Relaxed structures from a DFT study of an O vacancy near the interface of SiO2 on Si3N4

They can include metastable forms and reference structures, such as a clean host or a free molecule. Learned potentials proposed many of the starting structures, and made any amorphous part.

A periodic cell (H11N81O74Si97, charge +2), relaxed in r2SCAN:
263
Lattice="11.3 0 0 0 11.3 0 0.0291 0.0511 25.4063" pbc="T T T"
O 6.3 10.175 0.139
Si 6.869 8.658 0.236
O 9.042 5.861 0.323
N 1.789 6.496 0.326
Si 3.206 9.762 0.322
O 10.496 10.608 0.306
N 10.704 7.88 0.379
Si 9.614 2.26 0.68
O 4.986 5.947 0.767
N 4.181 8.39 0.804
O 11.068 2.958 0.921
N 1.664 9.287 0.873
Si 1.138 2.027 1.051
Si 6.115 4.819 1.06
N 3.766 11.173 1.1
N 8.282 3.109 1.268
Si 3.468 3.843 1.305
Si 5.5 10.934 1.288
Si 10.013 6.619 1.379
N 6.252 1.062 1.616
O 2.548 2.549 1.645
N 5.079 3.533 1.704
N 9.249 0.879 1.819
N 6.631 7.989 1.816
Si 10.608 11.135 1.875
N 11.208 5.516 1.981
Si 1.526 6.146 1.951
Si 7.761 1.612 2.069
N 0.664 0.892 2.212
N 2.714 4.975 2.325
N 7.108 5.302 2.4
Si 5.028 8.431 2.368
Si 1.293 9.2 2.572
Si 5.505 2.182 2.72
Si 8.029 3.911 2.781
N 10.968 9.776 2.843
N 5.2 10.068 2.803
Si 7.392 6.938 2.935
N 9.149 7.107 2.877
H 10.255 9.059 2.942
Si 3.75 11.032 2.89
N 1.47 7.55 3.07
N 7.065 2.573 3.405
Si 10.978 4.613 3.429
H 3.62 6.893 3.453
N 2.375 10.188 3.509
N 4.295 1.281 3.633
N 0.878 3.425 3.726
N 9.49 3.84 3.71
N 4.403 7.488 3.677
Si 0.699 1.696 3.829
Si 2.382 4.245 3.839
H 9.703 1.822 4.068
N 10.457 1.278 4.457
Si 9.651 6.706 4.518
N 11.156 5.986 4.629
N 6.823 7.37 4.576
N 2.413 5.668 4.731
Si 1.333 6.914 4.715
N 1.944 1.136 4.915
N 3.425 3.519 4.992
Si 3.511 1.858 5.106
N 8.435 5.531 5.103
Si 5.238 7.198 5.148
Si 1.883 10.708 5.094
H 7.397 2.445 5.197
Si 9.026 3.991 5.431
N 0.316 10.387 5.67
Si 10.269 0.288 5.775
N 9.259 7.755 5.843
Si 7.78 6.817 5.915
N 8.054 2.684 5.952
Si 3.302 4.978 5.956
N 4.862 5.653 6.021
N 1.838 7.685 6.218
N 3.063 10.125 6.237
H 10.862 4.948 6.345
N 8.909 10.658 6.281
H 5.561 10.664 6.377
N 10.178 4.254 6.63
N 5.055 8.256 6.561
N 4.164 1.514 6.69
Si 3.343 8.503 6.795
Si 9.279 9.054 6.89
Si 4.292 11.106 6.942
N 10.723 0.82 7.321
N 2.273 5.146 7.378
Si 5.786 5.247 7.428
N 7.002 6.527 7.399
Si 0.346 10.605 7.372
Si 7.459 2.461 7.539
N 6.054 3.516 7.655
Si 1.815 6.771 7.738
N 7.69 9.136 7.765
Si 7.981 10.868 7.757
N 6.795 0.838 7.93
Si 6.322 8.106 7.854
N 10.745 9.26 7.957
Si 4.666 2.524 8.087
N 1.617 0.167 8.162
Si 10.243 3.763 8.224
N 0.578 3.125 8.278
N 3.15 7.671 8.335
Si 0.524 1.465 8.398
N 8.917 2.684 8.507
Si 1.949 4.035 8.628
N 4.227 10.8 8.681
N 3.252 3.053 8.898
N 4.892 5.511 8.852
N 0.573 6.923 8.954
Si 5.663 0.339 9.237
N 8.874 11.146 9.215
Si 0.213 8.57 9.3
Si 4.28 6.981 9.441
Si 2.614 10.897 9.407
N 5.607 8.108 9.476
Si 9.382 1.452 9.605
N 10.21 4.811 9.583
H 5.282 4.959 9.608
N 5.089 1.823 9.719
N 1.674 9.518 9.895
N 11.08 1.256 9.996
H 9.312 4.906 10.034
N 1.684 4.786 10.173
Si 0.227 5.7 10.197
N 6.453 10.622 10.326
Si 3.56 2.25 10.414
N 2.433 0.912 10.673
Si 8.039 11.148 10.693
Si 5.859 9.102 10.844
N 10.872 8.654 10.899
N 8.406 1.562 11.005
N 3.828 6.452 11.045
H 8.771 7.002 11.014
Si 0.724 0.762 11.287
Si 2.893 4.975 11.361
Si 1.138 9.165 11.476
N 3.588 3.393 11.753
N 11.143 6.215 11.839
Si 9.94 7.493 11.755
O 7.028 8.712 11.949
N 4.452 9.143 11.919
Si 3.739 7.605 12.319
N 0.887 10.645 12.305
N 8.682 10.747 12.277
N 2.007 7.992 12.448
Si 9.001 1.159 12.521
N 10.696 1.632 12.651
O 2.187 5.36 12.799
Si 1.114 6.571 12.945
O 5.473 4.651 13.015
Si 7.43 9.889 13.032
N 6.079 11.037 13.083
Si 4.404 3.441 13.314
N 9.563 8.098 13.314
Si 4.596 10.207 13.314
H 10.127 8.914 13.532
O 3.22 11.06 13.543
O 8.013 1.641 13.749
O 5.317 2.184 13.742
N 4.619 7.016 13.761
Si 1.671 10.665 13.808
Si 5.939 5.894 13.943
O 7.405 6.651 13.898
Si 6.473 1.111 14.024
Si 0.229 1.841 14.02
O 0.786 6.822 14.534
Si 8.382 7.829 14.52
O 0.966 0.592 14.639
O 3.35 3.586 14.627
O 0.742 3.161 14.693
O 1.372 9.411 14.747
N 7.559 9.351 14.68
N 4.821 9.522 14.9
Si 4.481 7.898 15.235
O 6.106 5.117 15.375
O 6.43 0.465 15.536
Si 1.474 7.965 15.474
Si 6.274 10.113 15.637
Si 2.127 3.275 15.652
O 3.008 7.622 15.814
O 9.129 7.555 15.936
O 5.597 7.398 16.327
O 2.316 1.829 16.404
O 1.586 4.394 16.715
Si 6.248 5.964 16.743
O 0.806 8.122 16.931
O 10.365 5.498 16.981
O 8.945 1.955 17.072
O 6.109 9.865 17.246
Si 9.245 6.649 17.269
O 7.732 6.047 17.395
Si 1.697 0.793 17.529
O 0.056 0.852 17.508
O 1.971 10.486 17.507
Si 0.29 4.707 17.68
O 5.331 5.183 17.784
Si 10.284 1.898 18.005
Si 1.224 9.149 18.133
O 10.974 3.294 18.223
Si 7.862 1.871 18.283
O 4.563 2.836 18.379
O 6.99 0.602 18.484
O 7.138 3.254 18.538
O 9.658 7.419 18.648
Si 5.862 10.742 18.577
O 11.092 9.623 18.731
O 4.468 0.228 18.756
Si 5.666 3.961 18.757
O 2.253 1.445 18.898
O 0.702 5.461 19.024
Si 3.832 1.648 19.212
O 2.119 8.371 19.247
O 9.251 1.497 19.356
Si 9.981 8.751 19.536
O 8.573 9.516 19.715
O 6.066 9.891 19.933
O 5.736 4.618 20.21
O 3.887 6.582 20.244
Si 0.846 5.117 20.611
Si 2.596 7.52 20.568
O 3.991 2.154 20.727
O 1.919 3.897 20.692
Si 7.424 9.859 20.816
O 10.598 8.687 21.047
Si 9.122 1.002 21.067
Si 4.877 5.642 21.139
O 1.437 6.526 21.16
O 7.774 0.126 21.255
O 10.73 4.653 21.299
O 10.351 0.043 21.398
Si 3.168 3.292 21.549
O 9.091 2.478 21.684
O 3.015 8.552 21.746
O 4.037 4.574 22.033
O 5.87 6.583 21.959
O 7.311 8.803 22.029
Si 10.883 9.937 22.082
O 1.153 10.263 22.289
Si 10.07 3.608 22.389
O 2.625 2.475 22.798
Si 6.849 7.466 22.891
O 11.26 2.697 22.964
Si 2.234 9.258 22.971
O 8.133 6.551 23.282
O 10.131 9.562 23.45
O 9.223 4.292 23.578
Si 1.377 2.952 23.682
O 1.429 4.635 23.723
O 1.293 8.201 23.772
O 3.666 6.571 23.98
O 3.224 9.906 24.077
Si 8.32 5.373 24.404
N 6.103 7.825 24.38
Si 2.527 5.527 24.561
H 9.523 1.83 24.71
O 1.466 1.878 24.888
O 6.903 4.799 24.984
Si 4.693 7.195 25.118
Si 9.955 9.298 25.05
O 3.334 4.253 25.16
O 8.432 8.907 25.28
Si 1.071 8.018 25.366

A periodic cell (H11N81O74Si97, charge +2), relaxed in r2SCAN:
263
Lattice="11.3 0 0 0 11.3 0 0.0291 0.0511 25.4063" pbc="T T T"
O 6.294 10.139 0.13
Si 6.876 8.624 0.225
N 1.795 6.467 0.335
Si 3.205 9.713 0.28
O 10.516 10.589 0.321
O 8.991 5.884 0.373
N 10.711 7.87 0.428
Si 9.632 2.244 0.662
O 4.992 5.937 0.803
N 4.186 8.358 0.806
O 11.072 2.949 0.945
N 1.672 9.257 0.87
Si 1.147 2.022 1.048
Si 6.111 4.8 1.068
N 3.766 11.132 1.084
N 8.293 3.079 1.265
Si 3.473 3.828 1.32
Si 5.5 10.912 1.263
Si 10.01 6.612 1.39
N 6.252 1.035 1.614
O 2.546 2.543 1.687
N 5.082 3.514 1.73
N 9.264 0.863 1.84
N 6.634 7.974 1.836
Si 10.624 11.121 1.873
N 11.208 5.518 2.002
Si 1.535 6.134 1.951
Si 7.768 1.581 2.055
N 0.666 0.893 2.226
N 2.723 4.968 2.342
N 7.104 5.272 2.431
Si 5.023 8.402 2.356
Si 1.303 9.188 2.565
Si 5.514 2.158 2.722
Si 8.029 3.875 2.761
N 5.184 10.048 2.785
Si 7.4 6.91 2.925
N 9.147 7.082 2.923
H 10.269 9.051 2.922
N 10.982 9.771 2.863
Si 3.741 11.026 2.88
N 1.486 7.543 3.074
N 7.081 2.537 3.405
Si 10.976 4.631 3.444
H 3.656 6.847 3.451
N 2.375 10.184 3.514
N 4.3 1.263 3.636
N 9.468 3.883 3.722
N 4.421 7.463 3.686
Si 0.698 1.71 3.827
N 0.868 3.442 3.756
Si 2.383 4.247 3.848
H 9.675 1.653 3.941
N 10.456 1.321 4.481
Si 9.679 6.746 4.557
N 6.846 7.266 4.61
N 2.424 5.673 4.742
N 11.169 6.003 4.66
Si 1.353 6.925 4.715
N 1.942 1.149 4.912
N 3.424 3.52 5.004
Si 3.517 1.855 5.107
Si 1.879 10.722 5.092
H 7.394 2.417 5.212
Si 5.232 7.148 5.159
N 8.524 5.543 5.275
Si 9.038 3.931 5.423
N 0.318 10.416 5.691
Si 10.276 0.32 5.793
N 9.256 7.81 5.864
N 8.041 2.676 5.971
Si 3.289 4.972 5.974
Si 7.805 6.853 5.994
N 4.856 5.649 6.051
N 1.841 7.707 6.213
N 3.06 10.152 6.246
H 10.912 4.901 6.315
N 8.913 10.704 6.31
H 5.537 10.632 6.466
N 10.215 4.223 6.622
N 5.051 8.234 6.558
N 4.174 1.526 6.689
Si 3.328 8.534 6.79
Si 9.294 9.107 6.927
Si 4.266 11.131 6.996
N 10.74 0.873 7.322
N 2.25 5.173 7.379
N 6.994 6.558 7.446
Si 0.363 10.652 7.393
Si 5.783 5.264 7.472
Si 7.441 2.483 7.568
N 6.043 3.54 7.662
Si 1.801 6.804 7.743
N 7.693 9.171 7.776
Si 7.976 10.912 7.791
N 6.783 0.869 7.942
Si 6.332 8.139 7.907
N 10.751 9.313 7.978
Si 4.647 2.546 8.099
N 1.609 0.22 8.196
N 0.533 3.178 8.301
Si 10.203 3.818 8.273
N 3.156 7.701 8.328
Si 0.5 1.495 8.468
N 8.893 2.735 8.536
Si 1.939 4.081 8.65
N 4.195 10.846 8.721
N 3.224 3.075 8.88
N 4.875 5.545 8.87
N 0.568 6.968 8.947
N 8.868 11.211 9.233
Si 5.641 0.375 9.266
Si 0.227 8.62 9.328
Si 4.28 7.019 9.473
N 5.596 8.154 9.488
Si 2.585 10.981 9.481
N 10.173 4.913 9.575
H 5.213 4.97 9.636
Si 9.366 1.516 9.668
N 5.073 1.869 9.717
N 1.693 9.542 9.889
N 11.065 1.325 10.041
H 9.314 4.927 10.107
N 1.671 4.834 10.175
Si 0.219 5.764 10.22
N 6.455 10.651 10.311
Si 3.544 2.303 10.439
N 2.391 1.005 10.705
Si 8.027 11.195 10.728
N 10.891 8.705 10.913
Si 5.843 9.15 10.879
N 3.829 6.497 11.049
H 8.77 7.086 11.045
N 8.403 1.602 11.056
Si 2.895 5.021 11.376
Si 0.62 0.884 11.477
Si 1.165 9.216 11.503
N 3.656 3.488 11.706
N 11.133 6.271 11.844
Si 9.939 7.566 11.794
O 7.022 8.745 11.946
N 4.438 9.189 11.925
Si 3.75 7.643 12.344
N 0.954 10.68 12.318
N 8.683 10.754 12.262
N 2.014 7.993 12.391
Si 9.054 1.159 12.569
N 10.739 1.563 12.735
O 2.179 5.395 12.79
O 5.593 4.753 12.914
Si 1.122 6.612 12.959
Si 7.412 9.938 13.035
N 6.077 11.076 13.049
Si 4.525 3.544 13.256
N 9.598 8.181 13.346
Si 4.598 10.26 13.34
O 3.276 11.185 13.525
O 5.423 2.262 13.599
H 10.192 8.974 13.57
O 8.046 1.614 13.78
N 4.646 7.05 13.756
Si 1.737 10.748 13.847
Si 6.01 5.96 13.918
O 7.454 6.764 13.907
Si 6.484 1.144 14.012
O 1.044 3.039 14.333
Si 11.29 1.794 14.363
O 0.827 6.893 14.531
O 3.542 3.736 14.56
Si 8.4 7.957 14.555
O 0.917 0.494 14.716
O 1.655 9.379 14.652
N 7.539 9.448 14.671
N 4.821 9.533 14.906
O 6.2 5.136 15.31
Si 4.517 7.896 15.267
Si 2.228 3.299 15.436
O 6.33 0.518 15.51
Si 1.56 8.005 15.488
Si 6.251 10.174 15.667
O 3.065 7.561 15.877
O 9.123 7.838 15.986
O 2.477 1.897 16.256
O 5.681 7.386 16.302
Si 10.284 1.962 16.492
O 1.607 4.429 16.462
Si 6.386 5.954 16.699
O 10.636 5.968 16.835
O 10.442 3.507 16.898
O 0.823 8.313 16.872
O 8.804 1.539 16.978
Si 9.348 6.841 17.241
O 0.118 1.153 17.331
Si 0.188 4.669 17.265
O 7.899 6.081 17.275
O 6.124 9.906 17.26
Si 1.718 0.968 17.404
O 1.961 10.642 17.483
O 5.542 5.14 17.762
Si 1.236 9.31 18.099
Si 8.058 1.763 18.407
O 4.752 2.798 18.378
O 7.352 3.228 18.513
O 6.923 0.666 18.583
Si 5.869 10.775 18.616
Si 5.886 3.9 18.729
O 9.671 7.53 18.68
O 4.427 0.184 18.772
O 2.317 1.618 18.76
O 0.411 4.75 18.85
O 11.112 9.735 18.75
Si 3.885 1.666 19.145
O 2.147 8.441 19.151
O 9.118 1.472 19.594
Si 10.004 8.863 19.555
O 8.587 9.592 19.782
O 6.059 9.859 19.944
O 5.81 4.607 20.182
O 3.865 6.547 20.166
Si 0.713 4.891 20.423
Si 2.514 7.441 20.395
O 3.985 2.127 20.691
O 1.86 3.795 20.728
O 1.286 6.4 20.691
Si 7.396 9.865 20.858
Si 4.874 5.607 21.049
Si 9.005 1.004 21.144
O 10.634 8.745 21.059
O 10.666 4.553 21.309
O 7.695 0.064 21.451
Si 3.164 3.248 21.508
O 10.269 0.079 21.562
O 2.836 8.376 21.699
O 8.976 2.42 21.939
O 4.015 4.56 21.954
O 5.806 6.552 21.958
O 7.293 8.741 22.032
Si 10.853 9.981 22.115
Si 10.039 3.541 22.436
O 1.134 10.266 22.37
O 2.678 2.467 22.819
Si 6.826 7.412 22.854
Si 2.178 9.169 22.928
O 11.268 2.659 23.002
O 8.101 6.491 23.283
O 10.128 9.494 23.483
Si 1.4 2.924 23.657
O 9.309 4.29 23.694
O 1.438 4.608 23.747
O 1.25 8.129 23.776
O 3.673 6.539 23.994
O 3.22 9.778 24.042
Si 8.327 5.35 24.42
N 6.119 7.776 24.39
Si 2.534 5.494 24.558
H 9.546 1.777 24.711
O 1.499 1.875 24.904
O 6.909 4.766 25.018
Si 4.704 7.158 25.112
Si 9.962 9.278 25.063
O 3.358 4.239 25.184
Si 1.064 7.978 25.364
O 8.448 8.899 25.369

A periodic cell (H11N81O74Si97, charge +1, net moment 1 μB), relaxed in r2SCAN:
263
Lattice="11.3 0 0 0 11.3 0 0.0291 0.0511 25.4063" pbc="T T T"
O 6.298 10.136 0.141
Si 6.871 8.618 0.235
N 1.793 6.468 0.339
Si 3.206 9.714 0.295
O 10.502 10.585 0.32
O 8.996 5.879 0.372
N 10.707 7.865 0.429
Si 9.63 2.234 0.669
O 4.989 5.93 0.799
N 4.187 8.356 0.817
O 11.069 2.945 0.94
N 1.666 9.26 0.872
Si 1.144 2.016 1.054
Si 6.108 4.795 1.071
N 3.761 11.132 1.086
N 8.289 3.071 1.257
Si 3.47 3.824 1.322
Si 5.492 10.901 1.276
Si 10.012 6.606 1.397
N 6.245 1.031 1.61
O 2.542 2.539 1.685
N 5.08 3.509 1.727
N 9.259 0.858 1.846
N 6.637 7.965 1.839
Si 10.621 11.113 1.875
N 11.211 5.513 2.001
Si 1.537 6.135 1.958
Si 7.758 1.574 2.051
N 0.657 0.89 2.228
N 2.721 4.964 2.34
N 7.107 5.265 2.425
Si 5.029 8.407 2.371
Si 1.303 9.188 2.57
Si 5.508 2.15 2.722
Si 8.028 3.867 2.755
N 5.196 10.046 2.804
Si 7.399 6.904 2.933
N 9.15 7.071 2.928
H 10.266 9.044 2.925
N 10.977 9.766 2.862
Si 3.746 11.011 2.885
N 1.485 7.541 3.074
N 7.079 2.533 3.399
Si 10.979 4.63 3.446
H 3.684 6.827 3.464
N 2.371 10.182 3.519
N 4.296 1.26 3.637
N 9.467 3.882 3.713
N 4.435 7.462 3.696
Si 0.693 1.706 3.837
N 0.868 3.439 3.755
H 9.673 1.56 3.893
Si 2.384 4.244 3.852
N 10.45 1.327 4.491
Si 9.691 6.749 4.564
N 6.865 7.237 4.611
N 2.432 5.671 4.737
N 11.177 6 4.658
Si 1.365 6.926 4.721
N 1.939 1.146 4.914
N 3.425 3.518 5.001
Si 3.513 1.854 5.111
Si 1.879 10.716 5.104
H 7.39 2.391 5.217
Si 5.248 7.158 5.178
N 8.543 5.526 5.297
Si 9.038 3.898 5.412
N 0.318 10.412 5.698
Si 10.276 0.317 5.805
N 9.268 7.798 5.875
N 8.038 2.658 5.97
Si 3.299 4.975 5.975
Si 7.813 6.847 6.005
N 4.863 5.645 6.051
N 1.852 7.709 6.208
N 3.064 10.148 6.248
H 10.913 4.893 6.3
N 8.909 10.694 6.299
N 5.078 8.262 6.545
H 5.54 10.664 6.455
N 10.198 4.239 6.617
N 4.166 1.532 6.691
Si 3.357 8.525 6.79
Si 9.299 9.107 6.931
Si 4.267 11.133 6.992
N 10.73 0.871 7.333
N 2.252 5.174 7.374
N 6.997 6.554 7.45
Si 0.36 10.656 7.401
Si 5.781 5.263 7.472
Si 7.439 2.477 7.574
N 6.047 3.538 7.663
Si 1.816 6.809 7.743
N 7.698 9.166 7.778
Si 7.976 10.909 7.786
N 6.781 0.868 7.941
Si 6.322 8.146 7.886
N 10.754 9.309 7.978
Si 4.645 2.547 8.098
N 1.615 0.232 8.189
N 0.535 3.185 8.274
Si 10.209 3.816 8.276
N 3.167 7.692 8.319
Si 0.502 1.505 8.457
N 8.896 2.736 8.532
Si 1.935 4.08 8.641
N 4.196 10.848 8.719
N 3.222 3.076 8.88
N 4.882 5.537 8.877
N 0.578 6.972 8.949
N 8.871 11.206 9.225
Si 5.641 0.376 9.262
Si 0.234 8.625 9.329
Si 4.279 7.019 9.461
N 5.599 8.153 9.482
Si 2.58 10.979 9.477
N 10.177 4.917 9.571
H 5.241 4.98 9.646
Si 9.377 1.505 9.655
N 5.073 1.87 9.718
N 1.686 9.555 9.895
N 11.072 1.336 10.04
H 9.315 4.94 10.098
N 1.672 4.831 10.172
Si 0.225 5.768 10.214
N 6.455 10.654 10.312
Si 3.542 2.302 10.434
N 2.395 1.003 10.708
Si 8.032 11.194 10.714
N 10.884 8.706 10.911
Si 5.843 9.148 10.867
N 8.409 1.6 11.045
N 3.83 6.501 11.044
H 8.771 7.077 11.048
Si 2.897 5.027 11.365
Si 0.624 0.887 11.463
Si 1.157 9.225 11.497
N 3.655 3.49 11.705
N 11.134 6.265 11.845
Si 9.946 7.563 11.786
O 7.018 8.745 11.945
N 4.44 9.19 11.922
Si 3.743 7.647 12.333
N 0.94 10.686 12.322
N 8.681 10.755 12.257
N 2.011 8.004 12.398
Si 9.052 1.161 12.558
N 10.735 1.567 12.735
O 2.186 5.402 12.786
O 5.597 4.752 12.915
Si 1.123 6.617 12.951
Si 7.409 9.942 13.024
N 6.072 11.079 13.049
Si 4.522 3.546 13.247
N 9.601 8.178 13.341
Si 4.594 10.259 13.333
H 10.18 8.987 13.547
O 3.271 11.179 13.527
O 5.418 2.266 13.605
O 8.044 1.617 13.773
N 4.644 7.052 13.753
Si 1.728 10.75 13.839
Si 6.006 5.965 13.913
O 7.454 6.764 13.912
Si 6.482 1.147 14.005
O 1.035 3.05 14.34
Si 11.289 1.796 14.353
O 0.829 6.888 14.531
Si 8.401 7.963 14.545
O 3.541 3.739 14.558
O 0.927 0.508 14.718
O 1.633 9.391 14.666
N 7.542 9.454 14.665
N 4.819 9.538 14.905
O 6.194 5.141 15.31
Si 4.515 7.902 15.258
Si 2.227 3.305 15.432
O 6.334 0.523 15.508
Si 1.557 8.007 15.48
Si 6.252 10.177 15.654
O 3.063 7.57 15.872
O 9.119 7.842 15.983
O 2.478 1.905 16.259
O 5.672 7.39 16.306
Si 10.287 1.96 16.485
O 1.609 4.433 16.466
Si 6.38 5.961 16.694
O 10.627 5.963 16.832
O 10.446 3.502 16.907
O 0.827 8.302 16.876
O 8.807 1.539 16.98
Si 9.342 6.844 17.234
O 0.119 1.149 17.33
Si 0.187 4.671 17.263
O 7.893 6.085 17.277
O 6.133 9.911 17.252
Si 1.719 0.967 17.396
O 1.961 10.639 17.483
O 5.543 5.14 17.761
Si 1.238 9.305 18.095
Si 8.063 1.763 18.407
O 4.755 2.798 18.381
O 7.355 3.228 18.516
O 6.926 0.669 18.588
Si 5.875 10.774 18.608
Si 5.888 3.902 18.728
O 9.671 7.529 18.677
O 11.114 9.731 18.749
O 4.433 0.184 18.769
O 2.319 1.612 18.757
O 0.411 4.761 18.849
Si 3.886 1.664 19.143
O 2.147 8.442 19.156
O 9.122 1.469 19.595
Si 10.006 8.86 19.553
O 8.589 9.589 19.783
O 6.063 9.858 19.938
O 5.811 4.608 20.181
O 3.864 6.546 20.168
Si 0.712 4.892 20.422
Si 2.514 7.442 20.401
O 3.98 2.123 20.689
O 1.859 3.794 20.722
O 1.287 6.399 20.696
Si 7.396 9.86 20.857
Si 9.009 0.999 21.145
Si 4.874 5.607 21.051
O 10.636 8.74 21.058
O 10.665 4.55 21.305
O 7.697 0.059 21.45
Si 3.16 3.247 21.507
O 10.272 0.072 21.561
O 2.836 8.373 21.705
O 8.979 2.415 21.939
O 4.014 4.556 21.95
O 5.806 6.552 21.959
O 7.29 8.737 22.029
Si 10.856 9.973 22.118
Si 10.039 3.54 22.439
O 1.137 10.259 22.37
O 2.674 2.468 22.818
Si 6.821 7.411 22.864
Si 2.18 9.163 22.941
O 11.271 2.662 23
O 8.098 6.488 23.284
O 10.129 9.489 23.483
Si 1.4 2.927 23.664
O 9.305 4.291 23.689
O 1.438 4.611 23.745
O 1.245 8.125 23.781
O 3.671 6.539 23.999
O 3.22 9.77 24.05
Si 8.325 5.348 24.425
N 6.112 7.777 24.392
Si 2.532 5.496 24.566
H 9.547 1.765 24.717
O 1.496 1.875 24.905
O 6.907 4.764 25.016
Si 4.699 7.162 25.122
Si 9.957 9.27 25.066
O 3.351 4.235 25.183
Si 1.063 7.981 25.373
O 8.441 8.885 25.35
